Relaxed crystal structures

CuNiPtTe3 (C2/m), relaxed in r2SCAN+rVV10:
{"group": "C2/m", "cell": {"a": 20.539, "b": 3.899, "c": 7.15, "beta": 109}, "sites": [["Cu", "4i", 0.1252, 0, 0.105], ["Pt", "4i", 0.4556, 0, 0.1139], ["Ni", "4i", 0.789, 0, 0.1017], ["Te", "4i", 0.2569, 0, 0.2687], ["Te", "4i", 0.5889, 0, 0.2865], ["Te", "4i", 0.9139, 0, 0.2892]]}

PtRhSbTe3 (P21), relaxed in r2SCAN+rVV10:
{"group": "P2_1", "cell": {"a": 6.5, "b": 6.53, "c": 6.524, "beta": 90.16}, "sites": [["Pt", "2a", -0.005, 0, 0.7524], ["Rh", "2a", 0.5005, 0.5036, 0.7523], ["Sb", "2a", 0.378, 0.3698, 0.1161], ["Te", "2a", 0.1395, 0.6331, 0.6208], ["Te", "2a", 0.6226, 0.6313, 0.3784], ["Te", "2a", 0.8615, 0.372, 0.8783]]}

PtRuSbTe3 (P21), relaxed in r2SCAN+rVV10:
{"group": "P2_1", "cell": {"a": 6.444, "b": 6.51, "c": 6.517, "beta": 90.12}, "sites": [["Pt", "2a", -0.0038, 0, 0.754], ["Ru", "2a", 0.502, 0.503, 0.7516], ["Sb", "2a", 0.3828, 0.3703, 0.1159], ["Te", "2a", 0.1402, 0.6293, 0.625], ["Te", "2a", 0.6188, 0.6317, 0.3788], ["Te", "2a", 0.8636, 0.3769, 0.8712]]}

RhGeRuTe3 (P21), relaxed in r2SCAN+rVV10:
{"group": "P2_1", "cell": {"a": 6.373, "b": 6.32, "c": 6.273, "beta": 89.42}, "sites": [["Rh", "2a", -0.0078, 0, 0.7488], ["Ru", "2a", 0.4963, 0.5116, 0.7682], ["Ge", "2a", 0.367, 0.3685, 0.1366], ["Te", "2a", 0.1284, 0.6244, 0.6298], ["Te", "2a", 0.6137, 0.6271, 0.3725], ["Te", "2a", 0.8595, 0.3736, 0.8839]]}

PdRuSbTe3 (P21), relaxed in r2SCAN+rVV10:
{"group": "P2_1", "cell": {"a": 6.523, "b": 6.492, "c": 6.48, "beta": 89.76}, "sites": [["Ru", "2a", -0.0037, 0, 0.752], ["Pd", "2a", 0.5023, 0.5002, 0.756], ["Sb", "2a", 0.3688, 0.3744, 0.1288], ["Te", "2a", 0.1214, 0.6335, 0.6177], ["Te", "2a", 0.6329, 0.6239, 0.371], ["Te", "2a", 0.8824, 0.369, 0.8833]]}

CoRuSbTe3 (P21), relaxed in r2SCAN+rVV10:
{"group": "P2_1", "cell": {"a": 6.331, "b": 6.337, "c": 6.35, "beta": 90.5}, "sites": [["Co", "2a", -0.0001, 0, 0.7497], ["Ru", "2a", 0.501, 0.5006, 0.7506], ["Sb", "2a", 0.3685, 0.3734, 0.1208], ["Te", "2a", 0.1281, 0.6296, 0.6216], ["Te", "2a", 0.63, 0.6232, 0.3745], ["Te", "2a", 0.8699, 0.3679, 0.8809]]}

PdRuSbTe3 (P21), relaxed in r2SCAN+rVV10:
{"group": "P2_1", "cell": {"a": 6.669, "b": 6.512, "c": 6.837, "beta": 105.73}, "sites": [["Ru", "2a", -0.0009, 0, 0.7506], ["Pd", "2a", 0.5033, 0.4926, 0.7507], ["Sb", "2a", 0.9061, 0.3595, 0.8735], ["Te", "2a", 0.0934, 0.629, 0.6378], ["Te", "2a", 0.3861, 0.1234, 0.854], ["Te", "2a", 0.6171, 0.8623, 0.6473]]}

PdOsSbTe3 (P21), relaxed in r2SCAN:
{"group": "P2_1", "cell": {"a": 6.709, "b": 6.542, "c": 6.875, "beta": 105.56}, "sites": [["Os", "2a", -0.0007, 0, 0.7508], ["Pd", "2a", 0.504, 0.4921, 0.7508], ["Sb", "2a", 0.9051, 0.3597, 0.8734], ["Te", "2a", 0.0948, 0.6282, 0.6374], ["Te", "2a", 0.3862, 0.1226, 0.8538], ["Te", "2a", 0.6178, 0.8621, 0.647]]}

NiRuSbTe3 (P21), relaxed in r2SCAN:
{"group": "P2_1", "cell": {"a": 6.348, "b": 6.448, "c": 6.499, "beta": 89.51}, "sites": [["Ni", "2a", -0.0006, 0, 0.7507], ["Ru", "2a", 0.5006, 0.5024, 0.7511], ["Sb", "2a", 0.377, 0.3719, 0.1185], ["Te", "2a", 0.1296, 0.6282, 0.6269], ["Te", "2a", 0.625, 0.6261, 0.3754], ["Te", "2a", 0.8696, 0.3698, 0.8746]]}

PdRuSbTe3 (Pm), relaxed in r2SCAN+rVV10:
{"group": "Pm", "cell": {"a": 5.43, "b": 4.051, "c": 6.501, "beta": 88.65}, "sites": [["Ru", "1a", 0, 0, 0], ["Pd", "1b", 0.4922, 0.5, 0.4947], ["Sb", "1a", 0.2109, 0, 0.3585], ["Te", "1a", 0.7956, 0, 0.6318], ["Te", "1b", 0.7206, 0.5, 0.1238], ["Te", "1b", 0.2769, 0.5, 0.8711]]}

PdRuSbTe3 (Pca21), relaxed in r2SCAN+rVV10:
{"group": "Pca2_1", "cell": {"a": 6.488, "b": 13.016, "c": 6.487}, "sites": [["Pd", "4a", 0.0061, 0.1274, 0.5], ["Ru", "4a", 0.0014, 0.3785, 0.0025], ["Sb", "4a", 0.373, 0.0576, 0.3686], ["Te", "4a", 0.6181, 0.1919, 0.6149], ["Te", "4a", 0.132, 0.3173, 0.6365], ["Te", "4a", 0.872, 0.4377, 0.3765]]}
